Relaxed structures from a DFT study of As substituting for Si at the Σ5 (310)[001] symmetric tilt grain boundary in fluorite CoSi2

They can include metastable forms and reference structures, such as a clean host or a free molecule. Learned potentials proposed many of the starting structures, and made any amorphous part.

A periodic cell (1 As, 58 Co and 115 Si atoms), relaxed in r2SCAN with the first 30 atoms held:
174
Lattice="10.6311 0 0 0 8.4046 0 0 0 24.8159" pbc="T T T"
Co 2.725 0.786 0.029
Si 3.656 7.072 0.006
Co 8.019 0.847 0.064
Si 0.061 6.964 0.959
Si 1.296 2.67 1.147
Si 9.299 2.707 1.142
Si 6.72 2.503 1.173
Si 3.938 2.69 1.153
Co 5.468 6.508 1.215
Co 7.831 4.404 1.833
Si 4.041 0.046 1.969
Si 6.635 0.032 1.978
Si 9.235 0.237 1.963
Si 1.421 0.259 1.953
Co 2.629 4.325 1.968
Co 8.079 4.057 22.852
Si 1.355 8.123 22.975
Si 9.35 8.109 22.986
Si 1.401 2.174 23.518
Si 9.254 2.189 23.509
Co 5.449 6.568 23.541
Si 6.733 2.352 23.583
Si 3.936 2.537 23.591
Co 0.077 6.292 23.7
Co 10.608 3.738 24.37
Si 6.377 4.64 24.621
Co 4.04 4.792 24.641
Si 8.87 5.306 24.746
Si 1.798 5.151 24.792
Si 7.248 7.15 24.793
Co 5.315 1.776 2.718
Co 10.606 1.854 2.802
Si 1.358 5.995 2.812
Si 9.258 6.001 2.774
Si 3.974 5.971 2.87
Si 6.681 6.009 3
Si 6.613 3.484 3.649
Si 9.235 3.533 3.611
Co 2.655 7.718 3.629
Si 1.339 3.51 3.658
Si 3.985 3.474 3.664
Co 8.001 7.728 3.668
Co 10.599 5.195 4.435
Si 1.315 0.989 4.489
Si 3.996 0.984 4.487
Si 6.622 0.979 4.5
Si 9.306 1.005 4.505
Co 5.304 5.152 4.551
Co 2.663 2.648 5.335
Co 7.947 2.668 5.315
Si 1.319 6.866 5.315
Si 3.979 6.865 5.333
Si 9.303 6.876 5.341
Si 6.635 6.876 5.363
Si 1.328 4.363 6.127
Si 9.286 4.357 6.141
Co 10.625 0.146 6.169
Co 5.302 0.15 6.193
Si 3.968 4.325 6.2
Si 6.644 4.341 6.21
Si 1.326 1.824 7.011
Si 6.636 1.832 7.047
Si 9.281 1.831 7.009
Co 2.65 6.03 7.014
Co 7.973 6.042 7.021
Si 3.968 1.823 7.058
Co 0.011 3.532 7.801
Si 1.328 7.714 7.818
Si 9.28 7.741 7.842
Co 5.31 3.527 7.903
Si 3.985 7.695 7.868
Si 6.616 7.691 7.875
Co 2.606 0.948 8.749
Si 1.3 5.229 8.669
Si 3.93 5.169 8.704
Si 6.703 5.167 8.698
Si 9.349 5.242 8.654
Co 7.952 0.97 8.756
Si 9.308 2.665 9.43
Si 1.297 2.687 9.508
Si 3.91 2.707 9.499
Co 0.006 7.022 9.546
Si 6.652 2.752 9.608
Co 5.313 6.787 9.625
Si 3.966 0.094 10.343
Si 6.588 0.1 10.324
Co 2.55 4.358 10.44
Co 8.167 4.357 10.368
Si 9.303 0.267 10.515
Si 1.282 0.297 10.561
Co 5.183 1.841 11.129
Si 1.389 6.227 11.1
Si 9.229 6.222 11.108
Si 6.689 5.867 11.181
Si 3.899 6.062 11.175
Co 10.539 2.109 11.285
Co 0.041 4.674 11.944
Co 6.57 3.673 12.238
Si 4.227 3.765 12.188
Si 1.751 3.098 12.325
Si 3.373 1.262 12.386
As 6.998 1.31 12.432
Si 8.852 3.296 12.404
Co 7.931 7.539 12.483
Co 2.614 7.565 12.476
Si 10.546 1.425 13.357
Co 5.14 1.911 13.629
Si 1.33 5.695 13.55
Si 6.684 5.716 13.575
Si 9.339 5.73 13.555
Si 3.906 5.895 13.58
Co 2.792 3.992 14.237
Co 7.989 4.086 14.383
Si 9.22 8.127 14.389
Si 1.389 8.168 14.374
Si 6.59 8.319 14.437
Si 3.988 8.37 14.388
Co 5.298 6.618 15.141
Si 1.363 2.397 15.177
Si 9.263 2.407 15.218
Co 0.032 6.54 15.22
Si 6.645 2.441 15.306
Si 3.949 2.398 15.421
Co 7.969 0.684 16.05
Si 1.395 4.863 16.025
Co 2.625 0.678 16.078
Si 4.007 4.912 16.065
Si 6.639 4.93 16.087
Si 9.285 4.894 16.072
Co 0.026 3.204 16.843
Si 1.326 7.395 16.92
Si 3.998 7.426 16.922
Si 6.625 7.415 16.918
Si 9.315 7.41 16.906
Co 5.319 3.255 16.983
Si 9.306 1.538 17.732
Co 2.68 5.732 17.733
Si 1.326 1.53 17.755
Si 3.988 1.526 17.783
Si 6.647 1.54 17.758
Co 7.964 5.755 17.756
Si 9.302 4.039 18.538
Si 1.338 4.044 18.554
Si 3.983 4.069 18.64
Si 6.654 4.084 18.628
Co 0.006 8.258 18.58
Co 5.321 8.256 18.612
Co 2.653 2.363 19.436
Co 7.978 2.379 19.433
Si 1.348 6.572 19.428
Si 9.305 6.582 19.427
Si 3.986 6.578 19.469
Si 6.66 6.588 19.475
Si 9.304 0.695 20.229
Co 10.617 4.87 20.216
Si 1.353 0.663 20.254
Si 4.008 0.711 20.306
Si 6.64 0.714 20.286
Co 5.312 4.893 20.339
Si 1.277 3.157 21.069
Si 3.922 3.242 21.114
Si 6.696 3.242 21.12
Si 9.331 3.172 21.088
Co 2.671 7.436 21.177
Co 8.028 7.466 21.164
Si 1.318 5.742 21.85
Si 6.733 5.709 21.903
Si 9.333 5.724 21.915
Co 10.63 1.367 21.962
Co 5.315 1.626 22.037
Si 3.958 5.659 22.061
Co 2.454 4.04 22.779
Si 4.028 8.316 22.784
Si 6.658 8.32 22.755

A periodic cell (1 As, 58 Co and 115 Si atoms), relaxed in r2SCAN with the first 30 atoms held:
174
Lattice="10.6311 0 0 0 8.4046 0 0 0 24.8159" pbc="T T T"
Co 2.725 0.786 0.029
Si 3.656 7.072 0.006
Co 8.019 0.847 0.064
Si 0.061 6.964 0.959
Si 1.296 2.67 1.147
Si 9.299 2.707 1.142
Si 6.72 2.503 1.173
Si 3.938 2.69 1.153
Co 5.468 6.508 1.215
Co 7.831 4.404 1.833
Si 4.041 0.046 1.969
Si 6.635 0.032 1.978
Si 9.235 0.237 1.963
Si 1.421 0.259 1.953
Co 2.629 4.325 1.968
Co 8.079 4.057 22.852
Si 1.355 8.123 22.975
Si 9.35 8.109 22.986
Si 1.401 2.174 23.518
Si 9.254 2.189 23.509
Co 5.449 6.568 23.541
Si 6.733 2.352 23.583
Si 3.936 2.537 23.591
Co 0.077 6.292 23.7
Co 10.608 3.738 24.37
Si 6.377 4.64 24.621
Co 4.04 4.792 24.641
Si 8.87 5.306 24.746
Si 1.798 5.151 24.792
Si 7.248 7.15 24.793
Co 5.315 1.776 2.718
Co 10.607 1.854 2.801
Si 1.358 5.995 2.811
Si 9.258 6.001 2.772
Si 3.976 5.968 2.872
Si 6.68 6.008 3.001
Si 6.613 3.483 3.648
Si 9.236 3.533 3.61
Co 2.656 7.717 3.629
Si 1.34 3.509 3.656
Si 3.985 3.473 3.663
Co 8.002 7.726 3.668
Co 10.598 5.195 4.432
Si 1.317 0.989 4.485
Si 3.999 0.982 4.488
Si 6.624 0.977 4.5
Si 9.305 1.007 4.502
Co 5.306 5.148 4.554
Co 2.665 2.647 5.336
Co 7.947 2.668 5.314
Si 1.319 6.865 5.312
Si 3.983 6.864 5.332
Si 9.304 6.874 5.342
Si 6.64 6.873 5.367
Si 1.326 4.361 6.118
Si 9.285 4.357 6.139
Co 5.308 0.147 6.191
Co 10.625 0.146 6.161
Si 3.975 4.32 6.203
Si 6.648 4.339 6.216
Si 1.324 1.822 7.006
Si 9.277 1.827 7.012
Co 2.655 6.029 7.01
Co 7.979 6.042 7.027
Si 3.972 1.817 7.052
Si 6.642 1.826 7.05
Co 0.006 3.529 7.797
Si 1.322 7.714 7.808
Si 9.284 7.743 7.848
Co 5.317 3.515 7.911
Si 3.991 7.693 7.865
Si 6.622 7.696 7.888
Si 1.301 5.211 8.62
Co 2.605 0.943 8.742
Si 3.945 5.167 8.695
Si 6.704 5.161 8.698
Si 9.349 5.242 8.664
Co 7.952 0.969 8.763
Si 9.305 2.663 9.435
Si 1.3 2.7 9.492
Si 3.912 2.692 9.485
Si 6.656 2.738 9.642
Co 5.316 6.786 9.619
Co 0.001 7.045 9.551
Si 3.97 0.088 10.339
Si 6.602 0.095 10.374
Co 2.587 4.342 10.428
Co 8.158 4.358 10.369
Si 1.26 0.37 10.52
Si 9.268 0.281 10.561
Co 5.178 1.831 11.139
As 1.387 6.193 11.119
Si 9.192 6.223 11.109
Si 6.686 5.867 11.187
Si 3.97 6.04 11.195
Co 10.549 2.118 11.289
Co 10.613 4.665 12.024
Co 6.579 3.616 12.24
Si 4.239 3.745 12.218
Si 1.758 3.066 12.344
Si 3.382 1.239 12.386
Si 6.968 1.332 12.42
Si 8.816 3.238 12.389
Co 7.896 7.62 12.442
Co 2.627 7.551 12.508
Si 10.555 1.432 13.364
Co 5.157 1.886 13.63
Si 1.315 5.673 13.626
Si 6.68 5.716 13.567
Si 9.304 5.756 13.572
Si 3.902 5.894 13.596
Co 2.783 4.001 14.244
Co 7.989 4.081 14.382
Si 1.385 8.168 14.381
Si 9.194 8.153 14.373
Si 3.988 8.368 14.395
Si 6.578 8.359 14.384
Co 5.308 6.625 15.137
Si 1.361 2.399 15.186
Si 9.26 2.409 15.225
Co 0.007 6.559 15.231
Si 6.642 2.436 15.287
Si 3.944 2.398 15.415
Co 7.962 0.689 16.049
Co 2.62 0.678 16.082
Si 1.38 4.87 16.051
Si 4.006 4.919 16.067
Si 6.637 4.93 16.083
Si 9.278 4.894 16.078
Co 0.021 3.206 16.85
Si 1.319 7.401 16.926
Si 4 7.428 16.918
Si 6.622 7.423 16.907
Si 9.301 7.42 16.914
Co 5.316 3.258 16.971
Si 9.3 1.539 17.733
Co 2.678 5.738 17.736
Si 1.322 1.531 17.759
Si 3.986 1.53 17.779
Si 6.642 1.544 17.753
Co 7.956 5.757 17.756
Si 9.296 4.042 18.542
Si 1.337 4.046 18.56
Si 3.982 4.07 18.636
Si 6.648 4.085 18.624
Co 0 8.262 18.587
Co 5.318 8.259 18.612
Co 2.654 2.366 19.436
Co 7.972 2.381 19.433
Si 1.344 6.576 19.431
Si 9.3 6.582 19.427
Si 3.986 6.58 19.469
Si 6.656 6.591 19.474
Si 9.299 0.699 20.232
Co 10.615 4.871 20.217
Si 1.353 0.666 20.255
Si 4.006 0.713 20.306
Si 6.637 0.715 20.286
Co 5.311 4.893 20.337
Si 1.276 3.158 21.07
Si 3.922 3.243 21.114
Si 6.693 3.243 21.12
Si 9.328 3.173 21.088
Co 2.671 7.438 21.178
Co 8.025 7.466 21.164
Si 1.317 5.743 21.85
Si 6.732 5.709 21.901
Si 9.331 5.725 21.917
Co 10.629 1.367 21.963
Co 5.315 1.626 22.038
Si 3.957 5.66 22.061
Co 2.454 4.04 22.779
Si 4.028 8.316 22.785
Si 6.657 8.32 22.756

A periodic cell (58 Co and 116 Si atoms), relaxed in r2SCAN with the first 30 atoms held:
174
Lattice="10.6311 0 0 0 8.4046 0 0 0 24.8159" pbc="T T T"
Co 2.725 0.786 0.029
Si 3.656 7.072 0.006
Co 8.019 0.847 0.064
Si 0.061 6.964 0.959
Si 1.296 2.67 1.147
Si 9.299 2.707 1.142
Si 6.72 2.503 1.173
Si 3.938 2.69 1.153
Co 5.468 6.508 1.215
Co 7.831 4.404 1.833
Si 4.041 0.046 1.969
Si 6.635 0.032 1.978
Si 9.235 0.237 1.963
Si 1.421 0.259 1.953
Co 2.629 4.325 1.968
Co 8.079 4.057 22.852
Si 1.355 8.123 22.975
Si 9.35 8.109 22.986
Si 1.401 2.174 23.518
Si 9.254 2.189 23.509
Co 5.449 6.568 23.541
Si 6.733 2.352 23.583
Si 3.936 2.537 23.591
Co 0.077 6.292 23.7
Co 10.608 3.738 24.37
Si 6.377 4.64 24.621
Co 4.04 4.792 24.641
Si 8.87 5.306 24.746
Si 1.798 5.151 24.792
Si 7.248 7.15 24.793
Co 5.314 1.776 2.719
Co 10.606 1.854 2.804
Si 1.357 5.995 2.814
Si 9.257 6.001 2.775
Si 3.975 5.969 2.874
Si 6.677 6.007 3.003
Si 9.234 3.532 3.613
Co 2.655 7.718 3.632
Si 1.34 3.51 3.66
Si 3.983 3.473 3.666
Si 6.612 3.483 3.651
Co 8 7.727 3.669
Co 10.597 5.194 4.437
Si 1.314 0.989 4.491
Si 3.998 0.982 4.491
Si 6.621 0.977 4.503
Si 9.305 1.006 4.506
Co 5.303 5.148 4.559
Co 2.664 2.647 5.34
Co 7.944 2.667 5.318
Si 1.318 6.865 5.319
Si 3.978 6.863 5.339
Si 9.3 6.874 5.344
Si 6.634 6.875 5.367
Si 1.325 4.362 6.128
Si 9.283 4.357 6.145
Co 5.302 0.147 6.197
Co 10.622 0.145 6.171
Si 3.972 4.32 6.211
Si 6.641 4.336 6.221
Si 1.322 1.824 7.013
Si 9.278 1.832 7.016
Co 2.649 6.025 7.019
Co 7.969 6.041 7.024
Si 3.966 1.816 7.06
Si 6.638 1.826 7.055
Co 0.008 3.535 7.806
Si 1.322 7.708 7.818
Si 9.272 7.741 7.843
Co 5.313 3.513 7.923
Si 3.985 7.691 7.873
Si 6.616 7.694 7.895
Si 1.295 5.234 8.678
Si 3.93 5.164 8.708
Si 6.701 5.163 8.703
Si 9.347 5.249 8.659
Co 2.598 0.941 8.751
Co 7.954 0.97 8.767
Si 9.308 2.665 9.441
Si 1.294 2.682 9.504
Si 3.894 2.698 9.492
Si 6.665 2.747 9.65
Co 5.308 6.782 9.627
Co 10.627 7.04 9.555
Si 3.969 0.09 10.343
Si 6.597 0.092 10.375
Co 2.547 4.35 10.443
Co 8.168 4.368 10.369
Si 1.278 0.298 10.575
Si 9.272 0.285 10.569
Co 5.177 1.84 11.134
Si 1.375 6.22 11.102
Si 9.22 6.235 11.11
Si 6.686 5.871 11.183
Si 3.894 6.056 11.175
Co 10.551 2.118 11.292
Co 0.018 4.672 11.955
Co 6.587 3.616 12.234
Si 4.246 3.765 12.212
Si 1.754 3.105 12.341
Si 3.378 1.256 12.385
Si 6.97 1.336 12.414
Si 8.83 3.257 12.383
Co 7.899 7.623 12.438
Co 2.608 7.56 12.474
Si 10.565 1.44 13.366
Si 1.326 5.699 13.549
Co 5.158 1.896 13.624
Si 6.687 5.717 13.561
Si 9.33 5.736 13.553
Si 3.905 5.903 13.582
Co 2.793 4.003 14.244
Co 7.996 4.081 14.374
Si 9.204 8.148 14.363
Si 1.39 8.17 14.372
Si 3.992 8.374 14.387
Si 6.585 8.36 14.377
Co 5.312 6.629 15.128
Si 1.368 2.405 15.183
Si 9.267 2.411 15.221
Co 0.019 6.552 15.21
Si 6.65 2.438 15.283
Si 3.949 2.4 15.413
Co 7.97 0.688 16.041
Si 1.391 4.875 16.022
Co 2.626 0.68 16.078
Si 4.013 4.922 16.06
Si 6.642 4.933 16.076
Si 9.285 4.897 16.067
Co 0.028 3.213 16.845
Si 1.322 7.399 16.913
Si 4.005 7.43 16.912
Si 6.628 7.425 16.9
Si 9.311 7.418 16.899
Co 5.323 3.259 16.968
Si 6.648 1.543 17.748
Si 9.306 1.542 17.727
Co 2.682 5.74 17.727
Co 7.963 5.759 17.748
Si 1.326 1.534 17.752
Si 3.991 1.532 17.776
Si 9.301 4.045 18.536
Si 1.343 4.05 18.552
Si 3.985 4.072 18.63
Si 6.654 4.087 18.619
Co 0.004 8.262 18.577
Co 5.323 8.26 18.607
Co 2.656 2.367 19.432
Co 7.977 2.382 19.428
Si 1.348 6.576 19.424
Si 9.305 6.583 19.422
Si 3.988 6.582 19.464
Si 6.66 6.592 19.469
Si 9.304 0.699 20.225
Co 10.618 4.872 20.214
Si 1.354 0.667 20.25
Si 4.009 0.714 20.302
Si 6.64 0.717 20.282
Co 5.314 4.895 20.333
Si 1.278 3.158 21.067
Si 3.924 3.244 21.111
Si 6.696 3.243 21.117
Si 9.33 3.174 21.085
Co 2.672 7.439 21.174
Co 8.029 7.467 21.161
Si 1.319 5.744 21.848
Si 6.733 5.71 21.899
Si 9.333 5.725 21.914
Co 10.63 1.366 21.961
Co 5.316 1.626 22.035
Si 3.959 5.661 22.057
Co 2.455 4.04 22.777
Si 4.029 8.316 22.783
Si 6.658 8.319 22.753

A slab (58 Co and 116 Si atoms, net moment 1.5 μB), relaxed in r2SCAN with the first 30 atoms held:
174
Lattice="10.6311 0 0 0 8.4046 0 0 0 37.41" pbc="T T F"
Co 8.068 4.074 16.045
Si 1.343 8.139 16.164
Si 9.346 8.125 16.172
Si 1.404 2.187 16.713
Si 9.239 2.201 16.705
Co 5.44 6.574 16.734
Si 6.723 2.365 16.77
Si 3.931 2.54 16.78
Co 0.066 6.302 16.896
Co 10.599 3.744 17.556
Si 6.369 4.648 17.812
Co 4.032 4.795 17.834
Si 8.862 5.316 17.937
Co 2.717 0.79 18.035
Si 1.79 5.16 17.973
Si 3.649 7.077 18.015
Si 7.239 7.159 17.986
Co 8.003 0.861 18.071
Si 0.05 6.97 18.975
Si 9.291 2.72 19.149
Si 6.713 2.516 19.182
Si 1.285 2.681 19.154
Si 3.923 2.696 19.159
Co 5.461 6.512 19.225
Co 7.825 4.416 19.842
Si 6.624 0.042 19.986
Si 4.031 0.055 19.976
Si 9.226 0.244 19.969
Si 1.411 0.268 19.961
Co 2.617 4.339 19.97
Si 10.624 1.452 6.503
Co 5.286 1.532 6.807
Si 9.371 5.752 6.824
Si 1.226 5.725 6.863
Si 3.933 5.683 6.882
Co 2.613 4.084 7.545
Co 7.978 4.101 7.561
Si 1.392 8.198 7.588
Si 9.222 8.179 7.566
Si 3.964 8.306 7.596
Si 6.633 8.349 7.655
Co 5.322 6.604 8.299
Si 1.301 2.383 8.418
Si 3.968 2.435 8.399
Si 6.642 2.422 8.4
Si 9.284 2.43 8.397
Co 0.001 6.637 8.542
Si 3.979 4.898 9.248
Si 6.645 4.932 9.204
Si 9.268 4.925 9.246
Co 2.662 0.712 9.266
Co 7.988 0.727 9.273
Si 1.341 4.91 9.271
Co 5.308 3.253 10.104
Co 10.616 3.251 10.077
Si 4.024 7.426 10.056
Si 6.633 7.428 10.065
Si 1.349 7.46 10.144
Si 9.289 7.468 10.154
Si 1.318 1.562 10.931
Si 3.994 1.557 10.922
Si 6.642 1.575 10.928
Si 9.313 1.562 10.944
Co 2.695 5.77 10.935
Co 7.941 5.765 10.936
Si 1.345 4.071 11.759
Si 3.99 4.077 11.795
Si 6.628 4.087 11.775
Si 9.277 4.071 11.752
Co 0.015 8.284 11.82
Co 5.321 8.269 11.762
Co 2.665 2.381 12.606
Co 7.961 2.401 12.62
Si 1.354 6.593 12.634
Si 9.293 6.599 12.62
Si 3.992 6.599 12.668
Si 6.652 6.604 12.656
Si 9.287 0.722 13.433
Co 10.615 4.896 13.412
Si 1.37 0.693 13.461
Si 4.014 0.725 13.472
Si 6.625 0.729 13.463
Co 5.31 4.905 13.506
Si 1.278 3.176 14.248
Si 9.322 3.198 14.278
Si 3.928 3.255 14.292
Si 6.682 3.259 14.304
Co 8.011 7.484 14.347
Co 2.678 7.458 14.372
Si 6.72 5.721 15.085
Si 9.321 5.747 15.105
Si 1.323 5.762 15.054
Co 10.624 1.397 15.155
Co 5.31 1.634 15.222
Si 3.96 5.671 15.239
Si 6.65 8.329 15.946
Co 2.46 4.047 15.96
Si 4.025 8.331 15.982
Co 5.304 1.787 20.725
Co 10.595 1.866 20.807
Si 1.343 6.004 20.832
Si 9.252 6.011 20.798
Si 3.96 5.982 20.881
Si 6.672 6.019 21.014
Si 9.229 3.546 21.624
Co 2.646 7.728 21.644
Si 1.321 3.53 21.663
Si 3.978 3.489 21.664
Si 6.601 3.498 21.659
Co 7.99 7.737 21.682
Si 1.31 1.005 22.491
Si 3.985 0.998 22.504
Si 6.614 0.993 22.511
Si 9.291 1.024 22.508
Co 10.588 5.203 22.469
Co 5.29 5.163 22.565
Co 2.651 2.677 23.328
Co 7.937 2.69 23.323
Si 1.319 6.87 23.339
Si 3.961 6.874 23.354
Si 6.623 6.886 23.379
Si 9.28 6.878 23.367
Co 5.293 0.155 24.202
Co 10.616 0.16 24.159
Si 3.959 4.335 24.221
Si 6.621 4.341 24.232
Si 1.303 4.363 24.171
Si 9.281 4.357 24.18
Si 1.31 1.843 24.989
Si 9.273 1.843 25.011
Si 3.982 1.857 25.027
Si 6.615 1.854 25.036
Co 7.934 6.032 25.048
Co 2.648 6.025 25.055
Si 1.357 7.763 25.808
Si 9.239 7.757 25.817
Co 5.294 3.548 25.937
Co 10.622 3.508 25.879
Si 3.973 7.72 25.892
Si 6.587 7.699 25.916
Co 2.644 1.032 26.689
Co 7.925 0.999 26.708
Si 1.307 5.205 26.722
Si 9.295 5.205 26.677
Si 3.902 5.182 26.776
Si 6.671 5.193 26.771
Co 10.626 6.973 27.405
Si 9.303 2.639 27.535
Si 1.286 2.661 27.563
Si 3.955 2.695 27.564
Si 6.65 2.716 27.613
Co 5.242 6.834 27.666
Si 1.266 0.212 28.346
Si 6.636 0.118 28.397
Si 3.932 0.201 28.386
Si 9.239 0.173 28.421
Co 8.121 4.363 28.448
Co 2.523 4.35 28.565
Si 9.394 6.152 29.031
Si 1.229 6.143 29.168
Co 5.304 1.801 29.27
Co 10.578 1.847 29.299
Si 6.541 5.893 29.251
Si 3.791 6.161 29.255
Si 4.199 3.629 29.944
Co 10.581 4.327 30.049
Si 8.759 2.903 30.14
Co 7.921 7.538 30.076
Co 2.518 7.826 30.05
Si 1.772 2.872 30.152
Co 6.561 3.638 30.223
Si 6.991 1.158 30.643
Si 3.636 1.241 30.692
Si 8.252 5.232 30.915

A slab (1 As, 58 Co and 115 Si atoms, net moment 1.6 μB), relaxed in r2SCAN with the first 30 atoms held:
174
Lattice="10.6311 0 0 0 8.4046 0 0 0 37.41" pbc="T T F"
Co 8.067 4.074 16.045
Si 1.344 8.139 16.164
Si 9.346 8.125 16.172
Si 1.404 2.187 16.713
Si 9.239 2.201 16.705
Co 5.44 6.574 16.734
Si 6.723 2.365 16.77
Si 3.931 2.54 16.78
Co 0.066 6.302 16.896
Co 10.599 3.744 17.556
Si 6.369 4.648 17.812
Co 4.032 4.795 17.834
Si 8.862 5.316 17.937
Co 2.718 0.79 18.036
Si 1.79 5.16 17.973
Si 3.649 7.077 18.015
Si 7.239 7.159 17.986
Co 8.003 0.861 18.071
Si 0.05 6.97 18.975
Si 9.291 2.719 19.149
Si 6.713 2.516 19.182
Si 1.285 2.681 19.154
Si 3.923 2.696 19.159
Co 5.461 6.512 19.225
Co 7.825 4.416 19.842
Si 6.624 0.042 19.986
Si 4.031 0.055 19.976
Si 9.226 0.244 19.969
Si 1.411 0.268 19.961
Co 2.617 4.339 19.97
As 10.63 1.397 6.451
Co 5.286 1.538 6.807
Si 9.374 5.747 6.82
Si 1.228 5.715 6.864
Si 3.976 5.654 6.877
Co 2.627 4.089 7.549
Co 7.962 4.114 7.567
Si 1.419 8.145 7.595
Si 9.204 8.133 7.573
Si 3.974 8.306 7.591
Si 6.631 8.354 7.648
Co 5.33 6.606 8.298
Si 1.332 2.397 8.421
Si 3.971 2.434 8.402
Si 6.636 2.427 8.399
Si 9.245 2.452 8.416
Co 0.003 6.628 8.561
Si 6.638 4.935 9.22
Si 9.262 4.926 9.249
Co 2.651 0.707 9.254
Co 7.997 0.726 9.26
Si 1.351 4.907 9.272
Si 3.983 4.902 9.253
Co 5.307 3.25 10.111
Co 10.617 3.234 10.052
Si 4.025 7.427 10.056
Si 6.637 7.431 10.066
Si 1.352 7.456 10.153
Si 9.287 7.467 10.16
Si 1.32 1.558 10.93
Si 3.989 1.552 10.919
Si 6.645 1.568 10.925
Si 9.312 1.557 10.946
Co 2.7 5.767 10.939
Co 7.942 5.763 10.943
Si 9.285 4.065 11.745
Si 1.339 4.067 11.751
Si 3.988 4.071 11.799
Si 6.631 4.082 11.778
Co 0.015 8.285 11.813
Co 5.321 8.268 11.764
Co 2.661 2.377 12.605
Co 7.965 2.397 12.619
Si 1.355 6.591 12.636
Si 9.294 6.599 12.624
Si 3.992 6.598 12.671
Si 6.652 6.603 12.659
Si 9.289 0.718 13.437
Co 10.616 4.893 13.411
Si 1.368 0.689 13.463
Si 4.013 0.724 13.471
Si 6.626 0.728 13.463
Co 5.31 4.902 13.506
Si 1.278 3.173 14.248
Si 9.323 3.196 14.278
Si 3.926 3.252 14.291
Si 6.685 3.257 14.304
Co 8.012 7.482 14.35
Co 2.678 7.455 14.376
Si 6.719 5.72 15.085
Si 9.322 5.744 15.105
Si 1.321 5.759 15.054
Co 10.624 1.395 15.158
Co 5.31 1.634 15.222
Si 3.96 5.67 15.239
Si 6.65 8.33 15.946
Co 2.461 4.046 15.96
Si 4.025 8.332 15.983
Co 5.304 1.787 20.725
Co 10.595 1.866 20.807
Si 1.344 6.004 20.831
Si 9.252 6.011 20.798
Si 3.96 5.982 20.881
Si 6.672 6.018 21.014
Si 9.229 3.546 21.624
Co 2.646 7.728 21.644
Si 1.321 3.53 21.663
Si 3.979 3.489 21.664
Si 6.601 3.497 21.659
Co 7.99 7.737 21.681
Si 1.31 1.005 22.491
Si 3.985 0.998 22.503
Si 6.614 0.993 22.511
Si 9.291 1.024 22.508
Co 10.588 5.203 22.468
Co 5.29 5.163 22.566
Co 2.651 2.677 23.328
Co 7.937 2.69 23.322
Si 1.319 6.87 23.339
Si 3.961 6.874 23.354
Si 6.623 6.886 23.379
Si 9.28 6.878 23.367
Co 5.294 0.155 24.202
Co 10.617 0.16 24.159
Si 3.959 4.335 24.221
Si 6.621 4.341 24.232
Si 1.303 4.363 24.171
Si 9.281 4.357 24.179
Si 1.31 1.843 24.989
Si 9.273 1.843 25.01
Si 3.982 1.857 25.027
Si 6.615 1.854 25.036
Co 7.934 6.032 25.048
Co 2.648 6.025 25.055
Si 1.357 7.763 25.808
Si 9.239 7.757 25.817
Co 5.295 3.548 25.937
Co 10.622 3.508 25.879
Si 3.974 7.72 25.892
Si 6.587 7.699 25.916
Co 2.644 1.032 26.689
Co 7.926 0.999 26.707
Si 1.308 5.205 26.723
Si 9.295 5.205 26.677
Si 3.903 5.183 26.777
Si 6.67 5.194 26.771
Co 10.626 6.972 27.404
Si 9.303 2.638 27.535
Si 1.286 2.66 27.563
Si 3.955 2.695 27.564
Si 6.65 2.716 27.611
Co 5.243 6.834 27.667
Si 1.266 0.211 28.345
Si 6.637 0.119 28.397
Si 3.932 0.202 28.386
Si 9.239 0.172 28.419
Co 8.121 4.363 28.448
Co 2.523 4.35 28.566
Si 9.394 6.152 29.03
Si 1.229 6.143 29.167
Co 5.305 1.802 29.27
Co 10.579 1.846 29.3
Si 6.543 5.894 29.252
Si 3.79 6.162 29.255
Si 4.199 3.628 29.944
Co 10.582 4.327 30.049
Co 2.517 7.828 30.049
Si 8.759 2.903 30.141
Co 7.923 7.539 30.076
Si 1.772 2.87 30.152
Co 6.561 3.64 30.224
Si 6.992 1.158 30.643
Si 3.638 1.241 30.692
Si 8.255 5.233 30.916
